Relaxed surfaces of AlV2O4 (Fd-3m)

Miller indices refer to the conventional cell with roughly a = 8.3 Å. A slab's termination, or an adsorbate's site, needn't be the most stable one. Unless it was free, the lattice is the bulk crystal's, which may come from another functional.

A (111) slab (6 Al, 24 O and 12 V atoms, net moment 2.3 μB), relaxed in r2SCAN with the first 14 atoms held:
42
Lattice="5.7983 0 0 2.8992 5.0777 0 0 0 28.2458" pbc="T T F"
V 1.45 0.772 12.04
Al 4.349 2.455 12.635
O 2.904 1.606 13.226
O 5.793 1.606 13.226
O 4.349 4.129 13.23
O 7.248 4.142 13.222
V 1.45 2.427 14.42
V 2.899 4.966 14.42
V 5.798 4.966 14.42
O 1.45 0.713 15.619
O 4.349 0.725 15.61
O 2.904 3.248 15.615
O 5.793 3.248 15.615
Al 4.349 2.399 16.206
V 4.349 2.473 7.353
Al 7.248 4.16 7.799
O 4.349 0.77 8.381
O 2.929 3.384 8.418
O 5.768 3.384 8.418
O 1.45 0.897 8.68
V 2.939 1.661 9.631
V 5.758 1.661 9.631
V 4.349 4.243 9.707
O 1.45 2.493 10.829
O 4.349 2.5 10.87
O 5.827 5.041 10.851
O 8.669 5.041 10.851
Al 7.248 4.156 11.446
V 7.248 4.077 16.78
Al 1.45 0.682 17.377
O 1.45 2.358 18
O 4.349 2.403 17.995
O 2.898 4.922 18.004
O 5.799 4.922 18.004
V 4.349 0.706 19.222
V 2.897 3.194 19.234
V 5.8 3.194 19.234
O 7.248 4.02 20.135
O 2.908 1.492 20.304
O 5.789 1.492 20.304
O 4.349 4.019 20.291
Al 1.45 0.638 20.486

A (110) slab (8 Al, 32 O and 16 V atoms, net moment 1.1 μB), relaxed in r2SCAN with the first 28 atoms held:
56
Lattice="5.7983 0 0 0 8.3374 0 0 0 24.7122" pbc="T T F"
O 1.45 0.008 10.19
V 4.349 2.084 10.184
O 1.45 4.161 10.179
O 4.349 4.176 10.179
V 1.45 6.253 10.184
O 4.349 8.33 10.19
Al 1.45 1.042 11.634
O 0.005 2.077 11.634
O 2.894 2.077 11.634
V 0 4.169 11.634
V 2.899 4.169 11.634
O 2.904 6.261 11.634
O 5.793 6.261 11.634
Al 4.349 7.295 11.634
O 1.45 0.008 13.078
V 4.349 2.084 13.084
O 1.45 4.161 13.089
O 4.349 4.176 13.089
V 1.45 6.253 13.084
O 4.349 8.33 13.078
V 0 0 14.533
V 2.899 0 14.533
O 0.005 2.092 14.533
O 2.894 2.092 14.533
Al 1.45 3.127 14.533
Al 4.349 5.211 14.533
O 2.904 6.245 14.533
O 5.793 6.245 14.533
O 1.45 4.158 7.28
O 4.349 4.179 7.28
V 4.349 2.368 7.379
V 1.45 5.97 7.379
O 4.349 0.308 7.479
O 1.45 8.029 7.479
V 0 0 8.664
V 2.899 0 8.664
O 0 2.109 8.696
O 2.899 2.109 8.696
Al 1.45 3.159 8.693
Al 4.349 5.179 8.693
O 0 6.228 8.696
O 2.899 6.228 8.696
O 4.349 0.018 16.016
O 1.45 4.135 15.988
O 4.349 4.202 15.988
O 1.45 8.32 16.016
V 4.349 2.111 16.064
V 1.45 6.227 16.064
Al 1.45 1.32 17.111
Al 4.349 7.017 17.111
V 0 4.169 17.413
V 2.899 4.169 17.413
O 2.91 2.103 17.464
O 5.787 2.103 17.464
O 0.011 6.235 17.464
O 2.888 6.235 17.464

A (110) slab (8 Al, 32 O and 16 V atoms, net moment 0.9 μB), relaxed in r2SCAN:
56
Lattice="5.7983 0 0 0 8.3374 0 0 0 26.167" pbc="T T F"
V 4.349 1.814 7.328
O 4.349 8.336 7.291
O 4.349 3.951 7.458
O 0.001 2.114 8.704
O 2.899 2.114 8.704
V 2.964 4.253 8.718
V 5.733 4.253 8.718
Al 4.349 7.292 8.674
O 2.93 6.244 8.825
O 5.768 6.244 8.825
Al 1.45 1.314 9.115
V 1.45 6.233 10.035
O 1.45 4.139 10.137
O 4.349 0 10.17
V 4.349 2.077 10.233
O 4.349 4.16 10.21
O 1.45 8.302 10.16
O 0.055 2.093 11.588
O 2.844 2.093 11.588
Al 1.45 3.19 11.637
Al 4.349 5.249 11.635
O 0.045 6.232 11.635
O 2.854 6.232 11.635
V 2.913 8.326 11.639
V 5.784 8.326 11.639
V 4.349 2.086 13.021
O 1.45 0.011 13.107
O 4.349 0.002 13.088
O 1.45 4.171 13.079
O 4.349 4.18 13.06
V 1.45 6.254 13.146
Al 1.45 1.081 14.532
O 2.944 2.063 14.532
O 5.753 2.063 14.532
V 0.014 4.158 14.528
V 2.885 4.158 14.528
Al 4.349 7.358 14.531
O 2.954 6.262 14.579
O 5.743 6.262 14.579
V 1.45 6.246 15.934
O 4.349 4.133 16.007
O 1.45 4.169 15.997
O 1.45 8.329 15.957
O 4.349 8.308 16.03
V 4.349 2.065 16.132
Al 4.349 5.483 17.053
O 0.031 2.075 17.342
O 2.869 2.075 17.342
V 0.065 0.084 17.449
V 2.834 0.084 17.449
Al 1.45 3.123 17.493
O -0.001 6.283 17.463
O 2.9 6.283 17.463
O 1.45 8.12 18.709
V 1.45 5.983 18.839
O 1.45 4.167 18.876
